Relaxed structures from a DFT study of GaMe3 adsorbed on amorphous HfO2 with 6.7 OH per nm²

They can include metastable forms and reference structures, such as a clean host or a free molecule. Learned potentials proposed many of the starting structures, and made any amorphous part.

A slab (C3GaH23Hf28O63), relaxed in r2SCAN+rVV10 with the first 49 atoms held:
118
Lattice="11.0452 0 0 -0.3012 10.8186 0 0 0 34" pbc="T T F"
H 3.936 6.808 5
O 4.146 7.473 5.655
H 0.503 1.544 6.021
H 2.618 3.776 6.006
O 1.034 0.885 6.479
O 1.971 3.436 6.627
H 6.892 8.544 6.691
O 1.544 9.102 6.869
O 9.528 8.735 7.066
Hf 3.057 7.979 7.209
H 4.377 10.627 7.22
O 2.018 6.307 7.3
O 4.565 9.685 7.311
O 6.901 8.257 7.61
Hf -0.088 9.996 7.559
O 10.165 4.413 7.75
Hf 2.333 1.742 7.914
O 4.261 1.958 7.916
Hf 1.026 4.792 7.981
H 6.879 6.044 7.958
O 9.872 0.572 8.287
O 6.962 5.309 8.578
O 7.571 2.533 8.751
Hf 8.725 8.243 8.782
O 1.72 0.124 8.932
Hf 5.617 9.168 9.042
O 1.548 3.061 9.13
Hf 8.717 4.309 9.109
O 3.958 7.954 9.117
Hf 5.618 2.347 9.356
O 9.403 6.454 9.389
O 10.53 9.066 9.431
O 5.564 0.263 9.567
Hf 8.797 1.012 9.78
O 7.66 9.826 9.836
O 0.983 5.385 9.872
O 5.046 4.194 9.951
O 6.887 7.56 9.973
O 9.74 2.813 10.215
Hf 6.206 5.764 10.69
O 1.466 8.172 10.661
Hf 0.733 10.249 10.7
Hf -0.152 6.857 10.828
Hf 0.517 3.438 10.92
O 7.726 4.499 10.956
O 4.279 2.079 11.061
O 6.846 1.814 11.203
Hf 3.387 7.977 11.179
O 5.192 9.052 11.168
O 9.957 0.17 11.259
O 0.982 1.478 11.335
O 4.171 6.115 11.325
Hf 5.16 0.302 11.642
O 10.293 5.038 11.588
O 2.796 10.182 11.552
Hf 4.021 4.004 11.761
O 9.402 8.098 11.815
Hf 7.383 8.686 11.756
O 2.084 3.876 12.159
O 6.747 6.871 12.463
O 6.699 10.45 12.501
Hf 7.474 3.122 12.603
O 5.773 4.256 12.587
O 0.448 9.903 12.728
O 0.399 6.863 12.911
Hf 10.784 1.064 12.982
O -0.075 3.154 13.218
O 3.02 8.113 13.243
O 8.853 1.73 13.282
O 4.439 0.138 13.538
Hf 10.24 5.147 13.572
O 8.282 4.709 13.803
Hf 10.164 8.6 13.775
Hf 2.249 10.088 13.761
H 5.747 4.929 13.855
O 7.904 8.732 13.894
O 6.526 1.863 14.031
O 3.196 5.211 14.002
O 1.568 1.228 14.064
Hf 7.903 0.137 14.159
Hf 1.859 3.328 14.159
O 3.898 2.879 14.273
Hf 7.466 6.65 14.37
Hf 1.931 6.802 14.371
O 9.613 10.519 14.357
O 9.488 6.823 14.612
O 0.751 5.041 14.817
O 5.84 5.366 14.778
O 0.993 8.624 14.854
Hf 4.914 1.353 15.079
O 3.119 10.698 15.707
O 6.585 0.06 15.783
Hf 4.191 4.692 15.785
O 2.373 3.587 16.237
O 2.959 6.467 16.163
O 6.842 7.31 16.204
H 6.22 10.149 16.417
H 2.543 10.725 16.476
O 5.076 2.852 16.577
H 6.108 6.768 16.573
H 1.698 4.132 16.658
H 9.845 8.445 16.816
H 9.016 10.01 16.819
H 3.162 6.933 16.979
H 5.591 2.872 17.385
O 4.985 5.591 17.416
C 9.178 9.095 17.393
H 5.092 9.111 17.721
Ga 7.532 8.149 17.944
H 5.662 5.293 18.028
H 9.736 9.387 18.289
H 8.078 5.655 18.367
C 5.916 9.232 18.436
H 6.109 10.302 18.559
C 7.787 6.492 19.012
H 5.535 8.868 19.394
H 6.884 6.212 19.564
H 8.584 6.61 19.751

A slab (C3GaH23Hf28O63), relaxed in r2SCAN+rVV10 with the first 49 atoms held:
118
Lattice="11.0452 0 0 -0.3012 10.8186 0 0 0 34" pbc="T T F"
H 3.936 6.808 5
O 4.146 7.473 5.655
H 0.503 1.544 6.021
H 2.618 3.776 6.006
O 1.034 0.885 6.479
O 1.971 3.436 6.627
H 6.892 8.544 6.691
O 1.544 9.102 6.869
O 9.528 8.735 7.066
Hf 3.057 7.979 7.209
H 4.377 10.627 7.22
O 2.018 6.307 7.3
O 4.565 9.685 7.311
O 6.901 8.257 7.61
Hf -0.088 9.996 7.559
O 10.165 4.413 7.75
Hf 2.333 1.742 7.914
O 4.261 1.958 7.916
Hf 1.026 4.792 7.981
H 6.879 6.044 7.958
O 9.872 0.572 8.287
O 6.962 5.309 8.578
O 7.571 2.533 8.751
Hf 8.725 8.243 8.782
O 1.72 0.124 8.932
Hf 5.617 9.168 9.042
O 1.548 3.061 9.13
Hf 8.717 4.309 9.109
O 3.958 7.954 9.117
Hf 5.618 2.347 9.356
O 9.403 6.454 9.389
O 10.53 9.066 9.431
O 5.564 0.263 9.567
Hf 8.797 1.012 9.78
O 7.66 9.826 9.836
O 0.983 5.385 9.872
O 5.046 4.194 9.951
O 6.887 7.56 9.973
O 9.74 2.813 10.215
Hf 6.206 5.764 10.69
O 1.466 8.172 10.661
Hf 0.733 10.249 10.7
Hf -0.152 6.857 10.828
Hf 0.517 3.438 10.92
O 7.726 4.499 10.956
O 4.279 2.079 11.061
O 6.846 1.814 11.203
Hf 3.387 7.977 11.179
O 5.192 9.052 11.168
O 9.963 0.176 11.255
O 0.99 1.484 11.34
O 4.171 6.117 11.334
Hf 5.168 0.302 11.642
O 10.287 5.041 11.584
O 2.793 10.186 11.551
Hf 4.028 3.986 11.78
O 9.399 8.105 11.822
Hf 7.378 8.676 11.762
O 2.079 3.928 12.156
O 6.759 6.865 12.463
O 6.708 10.447 12.505
Hf 7.476 3.131 12.595
O 5.787 4.282 12.586
O 0.447 9.908 12.727
O 0.405 6.863 12.903
Hf 10.777 1.066 12.98
O -0.075 3.156 13.201
O 3.01 8.122 13.246
O 8.85 1.738 13.293
O 4.447 0.115 13.534
Hf 10.247 5.146 13.568
O 8.289 4.715 13.811
H 5.73 4.973 13.847
Hf 10.16 8.61 13.77
Hf 2.248 10.095 13.757
O 7.885 8.719 13.925
O 6.515 1.872 14
O 3.196 5.251 14.04
O 1.553 1.235 14.068
O 3.886 2.88 14.126
Hf 1.86 3.328 14.138
Hf 7.891 0.146 14.168
O 9.601 10.518 14.348
Hf 7.497 6.639 14.383
Hf 1.91 6.816 14.364
O 9.519 6.829 14.605
O 0.752 5.034 14.817
O 5.822 5.412 14.771
O 0.982 8.637 14.86
Hf 4.889 1.397 15.036
O 3.099 10.748 15.697
O 6.539 0.101 15.768
Hf 4.184 4.767 15.8
O 2.41 3.578 16.209
O 2.92 6.515 16.198
O 7.061 7.09 16.329
H 6.167 10.209 16.422
H 2.809 -0.001 16.452
O 5.072 2.908 16.496
H 1.712 4.094 16.629
H 6.407 6.456 16.701
H 9.591 8.949 16.832
H 8.577 10.396 16.903
H 3.006 7.087 16.963
H 4.891 8.87 17.202
H 5.598 3.033 17.29
C 8.847 9.481 17.433
O 5.085 5.455 17.46
Ga 7.368 8.27 17.956
H 4.884 6.121 18.119
C 5.48 8.971 18.122
H 9.361 9.798 18.346
H 5.403 10.012 18.453
H 4.969 8.381 18.892
H 8.809 6.459 19.086
C 7.84 6.912 19.311
H 7.103 6.107 19.363
H 7.91 7.36 20.306

A slab (C3GaH23Hf28O63), relaxed in r2SCAN+rVV10 with the first 49 atoms held:
118
Lattice="11.0452 0 0 -0.3012 10.8186 0 0 0 34" pbc="T T F"
H 3.936 6.808 5
O 4.146 7.473 5.655
H 0.503 1.544 6.021
H 2.618 3.776 6.006
O 1.034 0.885 6.479
O 1.971 3.436 6.627
H 6.892 8.544 6.691
O 1.544 9.102 6.869
O 9.528 8.735 7.066
Hf 3.057 7.979 7.209
H 4.377 10.627 7.22
O 2.018 6.307 7.3
O 4.565 9.685 7.311
O 6.901 8.257 7.61
Hf -0.088 9.996 7.559
O 10.165 4.413 7.75
Hf 2.333 1.742 7.914
O 4.261 1.958 7.916
Hf 1.026 4.792 7.981
H 6.879 6.044 7.958
O 9.872 0.572 8.287
O 6.962 5.309 8.578
O 7.571 2.533 8.751
Hf 8.725 8.243 8.782
O 1.72 0.124 8.932
Hf 5.617 9.168 9.042
O 1.548 3.061 9.13
Hf 8.717 4.309 9.109
O 3.958 7.954 9.117
Hf 5.618 2.347 9.356
O 9.403 6.454 9.389
O 10.53 9.066 9.431
O 5.564 0.263 9.567
Hf 8.797 1.012 9.78
O 7.66 9.826 9.836
O 0.983 5.385 9.872
O 5.046 4.194 9.951
O 6.887 7.56 9.973
O 9.74 2.813 10.215
Hf 6.206 5.764 10.69
O 1.466 8.172 10.661
Hf 0.733 10.249 10.7
Hf -0.152 6.857 10.828
Hf 0.517 3.438 10.92
O 7.726 4.499 10.956
O 4.279 2.079 11.061
O 6.846 1.814 11.203
Hf 3.387 7.977 11.179
O 5.192 9.052 11.168
O 9.959 0.167 11.257
O 0.982 1.478 11.335
O 4.175 6.115 11.328
Hf 5.155 0.3 11.637
O 10.294 5.037 11.591
O 2.799 10.18 11.551
Hf 4.022 4.004 11.764
O 9.406 8.1 11.805
Hf 7.388 8.694 11.75
O 2.086 3.873 12.159
O 6.751 6.873 12.466
O 6.698 10.456 12.492
Hf 7.476 3.124 12.606
O 5.772 4.249 12.601
O 0.451 9.904 12.727
O 0.399 6.863 12.911
Hf 10.787 1.065 12.983
O -0.072 3.152 13.222
O 3.027 8.111 13.241
O 8.856 1.73 13.264
O 4.44 0.148 13.535
Hf 10.234 5.146 13.576
O 8.276 4.71 13.792
Hf 10.163 8.603 13.769
Hf 2.251 10.087 13.759
H 5.761 4.92 13.877
O 7.915 8.745 13.87
O 3.203 5.204 14.003
Hf 7.908 0.136 14.148
O 1.571 1.225 14.065
O 6.554 1.863 14.077
Hf 1.861 3.326 14.161
O 3.901 2.865 14.282
Hf 7.451 6.661 14.363
Hf 1.932 6.799 14.367
O 9.619 10.522 14.365
O 9.474 6.83 14.592
O 0.753 5.043 14.814
O 5.851 5.366 14.797
O 1.002 8.623 14.848
Hf 4.921 1.343 15.086
O 3.119 10.69 15.708
O 6.254 10.76 15.743
Hf 4.19 4.685 15.792
O 6.746 7.516 16.119
H 6.151 9.877 16.131
O 2.372 3.582 16.239
O 2.95 6.459 16.164
H 6.007 7.013 16.518
H 2.524 10.731 16.463
O 5.084 2.844 16.584
H 1.695 4.121 16.666
H 10.219 8.507 16.695
H 7.961 4.91 16.797
H 8.915 9.688 16.917
H 9.64 5.393 17.041
H 3.134 6.917 16.988
C 9.396 8.806 17.35
H 5.61 2.882 17.385
O 4.965 5.588 17.421
C 8.635 5.465 17.466
Ga 8.088 7.374 17.736
H 5.72 5.316 17.948
H 9.852 9.139 18.288
H 8.64 4.924 18.418
H 6.353 8.745 19.051
C 6.851 7.786 19.226
H 6.072 7.041 19.396
H 7.418 7.889 20.155

A slab (C3GaH23Hf28O63), relaxed in r2SCAN+rVV10 with the first 49 atoms held:
118
Lattice="11.0452 0 0 -0.3012 10.8186 0 0 0 34" pbc="T T F"
H 3.936 6.808 5
O 4.146 7.473 5.655
H 0.503 1.544 6.021
H 2.618 3.776 6.006
O 1.034 0.885 6.479
O 1.971 3.436 6.627
H 6.892 8.544 6.691
O 1.544 9.102 6.869
O 9.528 8.735 7.066
Hf 3.057 7.979 7.209
H 4.377 10.627 7.22
O 2.018 6.307 7.3
O 4.565 9.685 7.311
O 6.901 8.257 7.61
Hf -0.088 9.996 7.559
O 10.165 4.413 7.75
Hf 2.333 1.742 7.914
O 4.261 1.958 7.916
Hf 1.026 4.792 7.981
H 6.879 6.044 7.958
O 9.872 0.572 8.287
O 6.962 5.309 8.578
O 7.571 2.533 8.751
Hf 8.725 8.243 8.782
O 1.72 0.124 8.932
Hf 5.617 9.168 9.042
O 1.548 3.061 9.13
Hf 8.717 4.309 9.109
O 3.958 7.954 9.117
Hf 5.618 2.347 9.356
O 9.403 6.454 9.389
O 10.53 9.066 9.431
O 5.564 0.263 9.567
Hf 8.797 1.012 9.78
O 7.66 9.826 9.836
O 0.983 5.385 9.872
O 5.046 4.194 9.951
O 6.887 7.56 9.973
O 9.74 2.813 10.215
Hf 6.206 5.764 10.69
O 1.466 8.172 10.661
Hf 0.733 10.249 10.7
Hf -0.152 6.857 10.828
Hf 0.517 3.438 10.92
O 7.726 4.499 10.956
O 4.279 2.079 11.061
O 6.846 1.814 11.203
Hf 3.387 7.977 11.179
O 5.192 9.052 11.168
O 9.959 0.167 11.257
O 0.982 1.478 11.334
O 4.176 6.115 11.328
Hf 5.155 0.3 11.637
O 10.294 5.038 11.591
O 2.799 10.18 11.55
Hf 7.389 8.695 11.749
Hf 4.023 4.003 11.765
O 9.406 8.1 11.804
O 2.087 3.875 12.159
O 6.752 6.875 12.466
O 6.698 10.456 12.492
Hf 7.477 3.124 12.606
O 5.772 4.251 12.601
O 0.451 9.904 12.727
O 0.397 6.865 12.912
Hf 10.787 1.065 12.983
O -0.072 3.153 13.221
O 3.025 8.111 13.241
O 8.856 1.731 13.264
O 4.439 0.146 13.535
Hf 10.233 5.147 13.577
O 8.276 4.71 13.794
Hf 10.162 8.603 13.769
Hf 2.25 10.087 13.759
H 5.765 4.918 13.88
O 7.917 8.746 13.868
O 3.203 5.206 14.005
Hf 7.908 0.136 14.148
O 1.571 1.226 14.064
O 6.553 1.864 14.076
Hf 1.86 3.327 14.16
O 3.901 2.866 14.278
Hf 7.448 6.665 14.361
Hf 1.931 6.799 14.369
O 9.619 10.523 14.362
O 9.471 6.83 14.597
O 0.752 5.044 14.815
O 5.853 5.365 14.801
O 1 8.623 14.85
Hf 4.92 1.343 15.085
O 3.116 10.692 15.708
O 6.251 10.76 15.741
Hf 4.189 4.687 15.793
O 6.719 7.544 16.096
H 6.147 9.876 16.125
O 2.372 3.581 16.238
O 2.948 6.459 16.166
H 5.988 7.033 16.5
H 2.52 10.736 16.462
O 5.082 2.844 16.583
H 1.695 4.12 16.664
H 10.152 8.603 16.66
H 7.943 4.999 16.905
H 8.883 9.812 16.941
H 3.132 6.918 16.99
H 9.609 5.508 17.169
C 9.351 8.906 17.339
H 5.601 2.88 17.388
O 4.964 5.588 17.422
C 8.595 5.583 17.57
Ga 8.026 7.496 17.745
H 5.725 5.321 17.943
H 9.84 9.204 18.273
H 8.585 5.075 18.539
H 6.339 8.985 18.992
H 5.885 7.298 19.245
C 6.735 7.979 19.166
H 7.235 7.999 20.138

A slab (C3GaH23Hf28O63), relaxed in r2SCAN+rVV10 with the first 49 atoms held:
118
Lattice="11.0452 0 0 -0.3012 10.8186 0 0 0 34" pbc="T T F"
H 3.936 6.808 5
O 4.146 7.473 5.655
H 0.503 1.544 6.021
H 2.618 3.776 6.006
O 1.034 0.885 6.479
O 1.971 3.436 6.627
H 6.892 8.544 6.691
O 1.544 9.102 6.869
O 9.528 8.735 7.066
Hf 3.057 7.979 7.209
H 4.377 10.627 7.22
O 2.018 6.307 7.3
O 4.565 9.685 7.311
O 6.901 8.257 7.61
Hf -0.088 9.996 7.559
O 10.165 4.413 7.75
Hf 2.333 1.742 7.914
O 4.261 1.958 7.916
Hf 1.026 4.792 7.981
H 6.879 6.044 7.958
O 9.872 0.572 8.287
O 6.962 5.309 8.578
O 7.571 2.533 8.751
Hf 8.725 8.243 8.782
O 1.72 0.124 8.932
Hf 5.617 9.168 9.042
O 1.548 3.061 9.13
Hf 8.717 4.309 9.109
O 3.958 7.954 9.117
Hf 5.618 2.347 9.356
O 9.403 6.454 9.389
O 10.53 9.066 9.431
O 5.564 0.263 9.567
Hf 8.797 1.012 9.78
O 7.66 9.826 9.836
O 0.983 5.385 9.872
O 5.046 4.194 9.951
O 6.887 7.56 9.973
O 9.74 2.813 10.215
Hf 6.206 5.764 10.69
O 1.466 8.172 10.661
Hf 0.733 10.249 10.7
Hf -0.152 6.857 10.828
Hf 0.517 3.438 10.92
O 7.726 4.499 10.956
O 4.279 2.079 11.061
O 6.846 1.814 11.203
Hf 3.387 7.977 11.179
O 5.192 9.052 11.168
O 9.966 0.175 11.263
O 0.99 1.494 11.344
O 4.173 6.127 11.353
Hf 5.162 0.301 11.636
O 10.289 5.045 11.606
O 2.791 10.19 11.56
Hf 7.39 8.706 11.743
Hf 4.031 3.946 11.816
O 9.427 8.104 11.797
O 2.063 3.993 12.164
O 6.76 6.909 12.472
O 6.7 10.472 12.483
Hf 7.484 3.155 12.584
O 5.805 4.331 12.588
O 0.453 9.921 12.729
O 0.423 6.835 12.943
Hf 10.782 1.075 12.991
O -0.047 3.172 13.231
O 8.859 1.756 13.264
O 3.009 8.123 13.26
O 4.474 0.1 13.539
Hf 10.223 5.151 13.594
Hf 10.152 8.634 13.75
O 3.881 2.811 13.806
O 8.291 4.727 13.78
O 7.948 8.794 13.834
Hf 2.26 10.119 13.757
H 5.787 4.941 13.871
O 1.585 1.235 14.044
O 6.538 1.918 14.033
Hf 7.887 0.17 14.144
Hf 1.882 3.321 14.127
O 3.142 5.229 14.147
Hf 7.444 6.751 14.391
Hf 1.918 6.874 14.395
O 9.615 10.545 14.383
O 9.488 6.871 14.59
O 5.864 5.404 14.799
O 0.984 8.67 14.872
Hf 4.842 1.483 14.972
O 0.681 5 14.999
O 3.397 0 15.698
O 6.487 0.037 15.687
H 9.968 2.236 15.811
Hf 4.241 4.904 15.873
O 6.673 7.718 15.953
H 6.044 9.958 16.032
O 2.769 3.331 16.111
H 8.351 4.69 16.203
O 2.987 6.645 16.187
H 0.565 1.822 16.285
H 2.77 0.11 16.419
O 5.327 3.075 16.359
H 6.278 3.226 16.407
C 10.746 2.432 16.558
H 6.144 7.239 16.608
Ga 10.869 4.41 16.843
H 2.179 3.354 16.875
C 8.998 5.078 16.996
H 3.09 7.114 17.019
H 8.91 6.163 17.052
H 10.373 2.026 17.505
O 4.942 5.759 17.547
H 8.631 4.665 17.944
H 5.606 5.319 18.085
C 1.002 5.176 18.238
H 0.985 6.265 18.156
H 2.051 4.874 18.285
H 0.554 4.92 19.203
